Relaxed structures from a DFT study of the Σ29 (423)[11-2] symmetric tilt grain boundary in rock-salt MgO

They can include metastable forms and reference structures, such as a clean host or a free molecule. Learned potentials proposed many of the starting structures, and made any amorphous part.

One form of the boundary (76 Mg and 76 O atoms), relaxed in r2SCAN:
152
Lattice="5.1485 0 0 1.7162 9.2419 0 -1.5663 -2.3791 30.8787" pbc="T T T"
Mg 2.574 0 0
O 3.432 4.621 0
O 0.855 3.185 0.392
Mg 1.714 7.805 0.39
O 3.438 1.757 0.775
Mg 4.295 6.374 0.776
O 0.852 0.318 1.168
Mg 1.711 4.936 1.174
Mg 4.288 3.503 1.57
O 5.144 8.121 1.564
Mg 1.726 2.078 1.953
O 2.585 6.693 1.954
Mg 4.292 0.639 2.331
O 5.155 5.259 2.338
O 2.558 3.825 2.746
Mg 3.413 8.45 2.73
O 5.162 2.387 3.139
Mg 6.024 7.013 3.136
O 2.573 0.968 3.453
Mg 3.439 5.573 3.468
Mg 0.835 4.101 3.932
O 1.701 8.726 3.913
Mg 3.483 2.696 4.376
O 4.349 7.308 4.351
Mg 0.857 1.3 4.686
O 1.718 5.952 4.684
Mg 3.376 -0.115 4.952
O 4.246 4.475 4.993
O 1.857 2.987 5.618
Mg 2.766 7.618 5.591
O 4.289 1.424 5.808
Mg 5.118 6.014 5.831
O 1.711 0.16 6.049
Mg 2.538 4.807 6.049
Mg 2.759 1.663 7.058
O 3.596 6.372 7.12
Mg 0.229 0.745 7.313
O 1.063 5.373 7.333
O 6.177 8.439 8.037
Mg 5.361 3.837 8.148
O 1.776 0.764 8.575
O 4.393 2.149 8.617
Mg 2.614 5.379 8.605
Mg 5.261 6.751 8.61
O 1.802 3.623 9.292
Mg 2.628 8.267 9.258
Mg 3.498 0.358 9.518
O 4.365 4.992 9.557
Mg 0.978 1.856 9.995
O 1.809 6.486 10.001
Mg 3.494 3.225 10.312
O 4.35 7.846 10.293
O 0.055 0.097 10.775
Mg 0.927 4.712 10.798
O 2.671 1.51 11.164
Mg 3.524 6.139 11.161
O 5.214 2.949 11.525
Mg 6.072 7.578 11.52
Mg 1.791 -0.227 11.927
O 2.655 4.393 11.941
Mg 4.362 1.2 12.311
O 5.224 5.825 12.315
Mg 1.799 2.635 12.709
O 2.654 7.261 12.705
O 3.501 -0.561 13.09
Mg 4.358 4.061 13.095
O 0.932 0.883 13.489
Mg 1.796 5.506 13.493
O 3.508 2.314 13.885
Mg 4.366 6.938 13.883
Mg 0.074 -0.871 14.264
O 0.931 3.751 14.265
Mg 2.648 0.562 14.657
O 3.51 5.186 14.661
Mg 0.075 1.998 15.049
O 0.935 6.62 15.05
O 1.791 -1.19 15.439
Mg 2.649 3.431 15.439
O 4.364 0.243 15.829
Mg 5.223 4.865 15.83
O 1.789 1.677 16.218
Mg 2.651 6.301 16.222
O 4.367 3.112 16.614
Mg 5.224 7.733 16.615
Mg 0.933 -0.075 16.996
O 1.79 4.549 16.994
Mg 3.502 1.357 17.386
O 4.366 5.98 17.39
Mg 0.94 2.802 17.783
O 1.797 7.424 17.789
O 2.644 -0.398 18.173
Mg 3.499 4.227 18.17
O 0.074 1.038 18.564
Mg 0.936 5.663 18.567
O 2.643 2.47 18.938
Mg 3.507 7.09 18.951
Mg -0.773 -0.715 19.359
O 0.084 3.914 19.354
Mg 1.775 0.724 19.717
O 2.627 5.352 19.714
Mg 4.371 2.151 20.081
O 5.244 6.766 20.104
O 0.948 -0.984 20.586
Mg 1.804 3.638 20.567
O 3.489 0.376 20.878
Mg 4.321 5.007 20.884
O 0.933 1.871 21.322
Mg 1.8 6.505 21.361
Mg 2.671 -1.404 21.621
O 3.496 3.239 21.587
Mg 0.037 0.112 22.269
Mg 2.685 1.484 22.273
O 0.906 4.714 22.262
O 3.522 6.099 22.304
Mg -0.063 3.026 22.731
O -0.878 -1.576 22.842
O 4.235 1.489 23.546
Mg 5.07 6.117 23.566
O 1.702 0.49 23.758
Mg 2.539 5.2 23.821
Mg 2.761 2.056 24.829
O 3.587 6.703 24.829
Mg 0.18 0.849 25.047
O 1.009 5.438 25.071
Mg 2.533 -0.755 25.287
O 3.441 3.876 25.26
O 1.052 2.387 25.886
Mg 1.923 6.978 25.927
O 3.58 0.911 26.195
Mg 4.441 5.563 26.192
O 0.95 -0.445 26.528
Mg 1.815 4.167 26.503
Mg 4.464 2.762 26.946
O 3.598 -1.863 26.966
Mg 1.859 1.29 27.411
O 2.725 5.895 27.425
Mg -0.725 -0.15 27.743
O 0.137 4.476 27.739
Mg 1.886 -1.587 28.148
O 2.741 3.038 28.133
O 0.143 1.604 28.541
Mg 1.006 6.224 28.548
O 2.713 0.17 28.924
Mg 3.572 4.785 28.925
O 0.154 -1.258 29.314
Mg 1.011 3.36 29.308
Mg 3.587 1.927 29.705
O 4.446 6.545 29.71
Mg 1.003 0.489 30.102
O 1.861 5.105 30.104
Mg 3.584 -0.942 30.489
O 4.443 3.677 30.487

One form of the boundary (79 Mg and 79 O atoms), relaxed in r2SCAN:
158
Lattice="5.1485 0 0 1.7162 9.2419 0 -2.567 -4.3018 31.7034" pbc="T T T"
O 0 0 0
Mg 0.858 4.621 0
Mg 3.423 3.179 0.382
O 4.304 7.818 0.395
Mg 0.848 1.741 0.783
O 1.727 6.386 0.783
Mg 3.43 0.315 1.186
O 4.286 4.942 1.165
O 1.706 3.499 1.54
Mg 2.592 8.136 1.579
O 4.282 2.058 1.943
Mg 5.163 6.709 1.946
Mg 2.566 5.26 2.322
O 1.711 0.623 2.368
Mg 5.13 3.81 2.698
O 6.029 8.448 2.783
Mg 2.574 2.37 3.104
O 3.458 7.04 3.128
O 0.851 5.591 3.466
Mg -0.012 0.944 3.552
O 3.4 4.123 3.864
Mg 2.615 -0.469 4.009
O 0.867 2.687 4.241
Mg 1.747 7.368 4.33
Mg 4.289 5.895 4.586
O 3.42 1.265 4.688
Mg 1.651 4.429 4.975
O 0.945 -0.198 5.263
Mg 4.331 2.949 5.446
O 5.213 7.681 5.62
O 2.568 6.206 5.727
Mg 1.713 1.626 5.819
O 5.102 4.762 6.049
Mg 4.512 0.026 6.661
O 2.702 3.161 6.71
O 0.086 1.941 6.917
Mg 0.88 6.338 6.938
Mg 3.557 7.911 6.867
Mg 3.398 5.055 6.999
O 2.965 0.254 8.227
Mg 3.725 2.108 8.22
Mg 1.189 3.266 8.22
O 1.832 5.178 8.219
O 4.362 6.458 8.218
O 1.957 8.068 8.219
Mg 3.4 5.059 9.439
O 0.091 1.946 9.52
Mg 0.883 6.341 9.5
Mg 3.564 7.921 9.565
O 2.708 3.164 9.726
Mg 4.513 0.031 9.784
O 5.104 4.765 10.39
Mg 1.72 1.628 10.617
O 2.569 6.206 10.713
O 5.215 7.682 10.82
Mg 4.337 2.953 10.991
O 0.948 -0.195 11.174
Mg 1.654 4.433 11.465
O 3.428 1.265 11.743
Mg 4.29 5.896 11.853
Mg 1.748 7.367 12.107
O 0.875 2.691 12.195
Mg 2.619 -0.468 12.426
O 3.405 4.127 12.577
Mg -0.004 0.946 12.881
O 0.851 5.592 12.976
Mg 2.583 2.374 13.331
O 3.456 7.037 13.311
O -0.833 -0.795 13.651
Mg -0.013 3.814 13.745
O 1.72 0.623 14.059
Mg 2.565 5.259 14.124
O 4.295 2.063 14.487
Mg 5.157 6.703 14.495
Mg 0.877 -1.109 14.852
O 1.713 3.507 14.903
Mg 3.44 0.317 15.236
O 4.285 4.946 15.291
Mg 0.865 1.749 15.641
O 1.715 6.378 15.667
O 2.582 -1.438 16.036
Mg 3.432 3.191 16.063
O 0.012 -0.006 16.412
Mg 0.857 4.624 16.467
O 2.584 1.433 16.801
Mg 3.421 6.049 16.852
Mg -0.859 -1.763 17.208
O 0.003 2.877 17.216
Mg 1.733 -0.319 17.579
O 2.578 4.317 17.644
Mg 4.311 1.126 17.958
O 5.131 5.736 18.053
O 0.842 -2.097 18.393
Mg 1.715 2.566 18.372
O 3.447 -0.652 18.728
Mg 4.302 3.994 18.823
O 0.893 0.814 19.126
Mg 1.679 5.408 19.277
O 3.423 2.249 19.508
Mg 2.55 -2.427 19.596
Mg 0.008 -0.956 19.851
O 0.869 3.675 19.96
Mg 2.644 0.507 20.239
O 3.349 5.135 20.529
Mg -0.039 1.987 20.712
O -0.917 -2.742 20.884
O 1.729 -1.266 20.991
Mg 2.578 3.312 21.087
O -0.806 0.175 21.314
Mg -0.216 4.909 21.919
O 1.59 1.776 21.977
Mg 0.734 -2.981 22.138
Mg 3.415 -1.401 22.204
O 4.207 2.995 22.184
Mg 0.897 -0.119 22.264
O 2.341 -3.128 23.485
O -0.064 -1.518 23.485
O 2.466 -0.237 23.485
Mg 3.109 1.674 23.484
Mg 0.573 2.832 23.483
O 1.333 4.686 23.476
Mg 0.9 -0.115 24.704
Mg 0.741 -2.971 24.837
Mg 3.418 -1.398 24.766
O 4.212 2.999 24.787
O 1.595 1.779 24.993
Mg -0.215 4.914 25.043
O -0.804 0.178 25.654
Mg 2.584 3.315 25.885
O 1.73 -1.266 25.977
O -0.915 -2.741 26.084
Mg -0.033 1.991 26.258
O 3.353 5.138 26.441
Mg 2.647 0.511 26.728
O 0.877 3.676 27.015
Mg 0.008 -0.955 27.118
Mg 2.551 -2.427 27.373
O 3.43 2.253 27.462
Mg 1.682 5.409 27.695
O 0.898 0.817 27.84
O 3.447 -0.651 28.237
Mg 4.31 3.997 28.151
O 0.84 -2.099 28.575
Mg 1.724 2.57 28.599
O -1.731 -3.508 28.92
Mg -0.832 1.13 29.005
O 2.587 4.317 29.336
Mg 1.732 -0.32 29.381
Mg -0.865 -1.769 29.758
O 0.015 2.882 29.76
Mg 1.706 -3.196 30.125
O 2.592 1.442 30.163
O 0.011 -0.001 30.539
Mg 0.867 4.625 30.518
O 2.571 -1.446 30.921
Mg 3.45 3.199 30.921
O -0.006 -2.877 31.309
Mg 0.875 1.761 31.321

One form of the boundary (78 Mg and 78 O atoms), relaxed in r2SCAN:
156
Lattice="5.1485 0 0 1.7162 9.2419 0 1.7164 3.5083 31.3163" pbc="T T T"
Mg 2.574 0 0
O 3.432 4.621 0
O 0.871 3.197 0.395
Mg 1.707 7.8 0.382
O 3.443 1.765 0.782
Mg 4.281 6.362 0.783
O 0.854 0.321 1.164
Mg 1.715 4.936 1.186
O 5.139 8.119 1.54
Mg 4.309 3.515 1.579
Mg 1.731 2.088 1.945
O 2.567 6.679 1.943
Mg 4.283 0.639 2.322
O 5.144 5.244 2.368
Mg 3.415 8.431 2.698
O 2.597 3.827 2.783
O 5.174 2.419 3.128
Mg 6.007 6.991 3.104
O 2.568 0.97 3.466
Mg 3.422 5.564 3.552
O 6.833 8.744 3.864
Mg 6.048 4.152 4.008
O 4.3 7.308 4.241
Mg 3.463 2.746 4.33
Mg 0.857 1.275 4.586
O 1.705 5.885 4.689
Mg 5.084 9.051 4.975
O 4.377 4.424 5.262
Mg 2.615 7.57 5.446
O 1.781 3.06 5.619
O 4.284 1.585 5.726
Mg 5.146 6.246 5.819
O 3.386 9.383 6.049
Mg 2.795 4.648 6.658
O 6.135 7.782 6.71
Mg 2.597 1.718 6.938
Mg 5.274 3.292 6.867
O 3.518 6.563 6.917
Mg 6.831 9.676 6.999
O 0.929 1.836 8.218
O 3.673 3.447 8.217
O 1.248 4.875 8.222
Mg 2.007 6.729 8.22
Mg 4.62 7.887 8.219
O 5.263 9.798 8.219
Mg 6.83 9.679 9.439
Mg 2.596 1.718 9.5
O 3.52 6.566 9.521
Mg 5.279 3.3 9.565
O 6.137 7.784 9.727
Mg 2.798 4.65 9.78
O 3.385 9.385 10.39
Mg 5.149 6.25 10.62
O 4.282 1.584 10.713
O 1.782 3.062 10.817
Mg 2.617 7.573 10.993
O 4.38 4.426 11.172
Mg 5.082 9.053 11.466
O 1.709 5.889 11.748
Mg 2.57 10.516 11.853
Mg 3.463 2.748 12.105
O 4.302 7.312 12.199
Mg 6.051 4.155 12.425
O 6.831 8.746 12.579
Mg 3.426 5.569 12.885
O 4.279 10.211 12.975
O 5.172 2.417 13.309
Mg 6.01 6.996 13.337
O 2.599 3.828 13.647
Mg 3.412 8.433 13.748
O 5.151 5.248 14.062
Mg 5.99 9.877 14.122
Mg 1.726 2.084 14.491
O 2.573 6.688 14.498
Mg 4.311 3.517 14.847
O 5.137 8.127 14.912
Mg 1.725 4.942 15.236
O 2.558 9.559 15.289
O 3.432 1.754 15.658
Mg 4.291 6.375 15.658
O 6.024 3.191 16.028
Mg 6.856 7.809 16.08
O 3.444 4.623 16.404
Mg 4.27 9.233 16.47
O 6.008 6.062 16.818
Mg 6.855 10.666 16.825
Mg 2.591 2.873 17.194
O 3.43 7.502 17.254
Mg 5.169 4.317 17.568
O 5.982 8.923 17.67
Mg 2.571 5.754 17.979
O 3.41 10.333 18.008
O 4.303 2.539 18.341
Mg 5.155 7.181 18.431
O 1.75 4.004 18.738
Mg 2.53 8.596 18.891
O 4.279 5.438 19.118
Mg 5.118 10.002 19.211
Mg 6.011 2.234 19.463
O 6.872 6.861 19.568
Mg 3.499 3.697 19.85
O 4.201 8.324 20.144
Mg 5.964 5.177 20.323
O 6.799 9.688 20.499
O 4.299 11.166 20.604
Mg 3.433 6.5 20.696
O 5.197 3.365 20.926
Mg 5.783 8.101 21.536
O 2.445 4.967 21.589
O 5.061 6.184 21.795
Mg 3.302 9.451 21.752
Mg 5.985 11.032 21.816
Mg 1.751 3.072 21.877
O 3.318 2.952 23.097
Mg 3.961 4.864 23.097
Mg 6.574 6.021 23.096
O 7.333 7.876 23.095
O 4.908 9.303 23.099
O 7.652 10.914 23.098
Mg 1.751 3.074 24.317
O 5.063 6.188 24.399
Mg 3.307 9.458 24.45
Mg 5.985 11.033 24.378
O 2.446 4.968 24.606
Mg 5.786 8.103 24.658
O 5.195 3.367 25.267
Mg 3.435 6.504 25.497
O 4.297 11.165 25.59
O 6.8 9.69 25.698
Mg 5.966 5.18 25.87
O 4.204 8.326 26.055
Mg 3.497 3.7 26.341
O 6.876 6.865 26.627
Mg 7.724 11.476 26.73
Mg 5.118 10.004 26.986
O 4.281 5.442 27.075
Mg 2.533 8.598 27.308
O 1.748 4.006 27.452
Mg 5.159 7.186 27.764
O 6.014 11.78 27.85
Mg 2.574 5.759 28.212
O 3.407 10.332 28.188
O 5.984 8.923 28.533
Mg 5.167 4.319 28.618
O 3.437 7.506 28.949
Mg 4.298 12.112 28.994
O 6.014 6.071 29.373
Mg 6.85 10.663 29.371
Mg 4.272 9.235 29.738
O 3.443 4.631 29.776
Mg 6.866 7.814 30.13
O 7.727 12.43 30.152
Mg 4.3 6.388 30.534
O 5.138 10.985 30.534
Mg 6.874 4.95 30.934
O 7.71 9.554 30.922

One form of the boundary (79 Mg and 79 O atoms), relaxed in r2SCAN:
158
Lattice="5.1485 0 0 1.7162 9.2419 0 -1.1953 -3.1731 31.8887" pbc="T T T"
Mg 2.143 3.901 0.189
O 3.008 8.528 0.191
Mg 4.717 2.462 0.587
O 5.586 7.105 0.573
Mg 2.138 1.024 0.991
O 3 5.66 0.969
O 5.567 4.217 1.351
Mg 6.445 8.844 1.387
O 3.003 2.775 1.762
Mg 3.875 7.429 1.752
Mg 1.282 5.982 2.12
O 0.439 1.347 2.163
Mg 3.833 4.543 2.525
O 3.007 -0.081 2.582
Mg 1.298 3.099 2.896
O 2.16 7.74 2.947
O 4.724 6.335 3.245
Mg 3.875 1.642 3.308
O 2.089 4.821 3.672
Mg 1.303 0.212 3.82
O 4.744 3.404 4.062
Mg 5.61 8.046 4.196
Mg 2.985 6.65 4.44
O 2.178 1.952 4.56
Mg 5.509 5.213 4.727
O 4.765 0.561 4.905
Mg 3.111 3.629 5.345
Mg 0.445 2.388 5.549
O 3.913 8.392 5.485
O 3.822 5.476 5.698
O 1.294 6.838 5.655
Mg 3.178 0.823 6.067
O 4.052 2.415 6.832
O 1.496 3.682 6.753
Mg 2.204 5.515 6.922
Mg 4.674 6.762 7.001
Mg 2.17 8.257 7.214
O 3.697 5.2 8.134
O 1.15 6.58 8.232
Mg 0.257 2.063 8.273
Mg 2.967 3.361 8.39
O 3.734 7.957 8.408
O 4.76 0.218 8.643
Mg 5.355 4.974 9.125
O 1.973 1.825 9.266
Mg 2.848 6.345 9.455
Mg 5.448 7.858 9.592
O 4.575 3.136 9.711
Mg 1.212 -0.02 9.929
O 1.918 4.603 10.167
Mg 3.672 1.435 10.442
O 4.555 6.071 10.601
Mg 1.134 2.863 10.891
O 1.995 7.517 10.866
O 2.867 -0.298 11.166
Mg 3.659 4.293 11.299
O 0.267 1.109 11.597
Mg 1.106 5.752 11.706
O 2.837 2.54 12.041
Mg 3.707 7.194 12.054
Mg 4.574 -0.622 12.387
O 5.393 3.975 12.461
Mg 1.977 0.8 12.791
O 2.822 5.424 12.851
Mg 4.551 2.229 13.205
O 5.415 6.876 13.231
O 1.133 -0.941 13.587
Mg 1.968 3.667 13.62
O 3.698 0.482 13.966
Mg 4.543 5.104 14.009
O 1.119 1.912 14.373
Mg 1.976 6.545 14.393
Mg 2.842 -1.264 14.769
O 3.688 3.35 14.78
Mg 0.265 0.166 15.15
O 1.113 4.789 15.179
Mg 2.837 1.599 15.543
O 3.689 6.224 15.564
O -0.598 -1.587 15.944
Mg 0.26 3.034 15.944
O 1.98 -0.155 16.324
Mg 2.832 4.47 16.346
O 4.556 1.28 16.71
Mg 5.404 5.903 16.739
O 1.981 2.719 17.108
Mg 2.827 7.332 17.119
Mg 3.694 -0.476 17.495
O 4.55 4.157 17.516
Mg 1.127 0.965 17.88
O 1.971 5.587 17.922
Mg 3.702 2.402 18.269
O 4.537 7.01 18.302
O 0.255 -0.807 18.658
Mg 1.118 3.84 18.684
O 2.847 0.645 19.037
Mg 3.692 5.269 19.098
O 0.277 2.094 19.428
Mg 1.095 6.691 19.502
Mg 1.962 -1.125 19.835
O 2.832 3.529 19.847
Mg 4.563 0.317 20.183
O 5.402 4.96 20.292
Mg 2.01 1.776 20.59
O 2.803 6.367 20.723
O 3.674 -1.448 21.022
Mg 4.535 3.206 20.998
O 1.114 -0.002 21.287
Mg 1.997 4.634 21.447
O 3.751 1.465 21.722
Mg 4.457 6.089 21.96
O 1.095 2.933 22.177
Mg 0.222 -1.789 22.297
Mg 2.821 -0.276 22.434
O 3.696 4.244 22.623
Mg 0.314 1.095 22.764
O 0.909 5.851 23.246
O 1.935 -1.888 23.48
Mg 2.703 2.707 23.499
Mg 5.412 4.006 23.616
O 4.519 -0.512 23.656
O 1.973 0.869 23.754
Mg 3.499 -2.189 24.675
Mg 0.996 -0.693 24.888
Mg 3.465 0.554 24.966
O 4.174 2.386 25.136
O 1.617 3.654 25.057
Mg 2.491 5.245 25.822
O 4.376 -0.769 26.233
O 1.847 0.593 26.191
Mg 5.224 3.681 26.34
O 1.756 -2.323 26.403
Mg 2.558 2.44 26.544
O 0.905 5.508 26.984
Mg 0.16 0.856 27.162
O 3.491 4.117 27.329
Mg 2.685 -0.581 27.449
Mg 0.06 -1.977 27.693
O 0.926 2.665 27.827
Mg 4.367 5.857 28.068
O 3.58 1.248 28.217
O 0.945 -0.266 28.643
Mg 1.794 4.426 28.58
O 3.509 -1.672 28.942
Mg 4.371 2.97 28.993
O 2.662 6.15 29.307
Mg 1.836 1.526 29.364
O 5.231 4.722 29.725
Mg 4.387 0.086 29.769
Mg 1.794 -1.36 30.136
O 2.666 3.294 30.127
Mg -0.775 -2.775 30.501
O 0.102 1.852 30.538
O 2.669 0.408 30.92
Mg 3.532 5.045 30.898
O 0.084 -1.036 31.316
Mg 0.952 3.606 31.301
O 2.662 -2.459 31.698
Mg 3.526 2.168 31.7
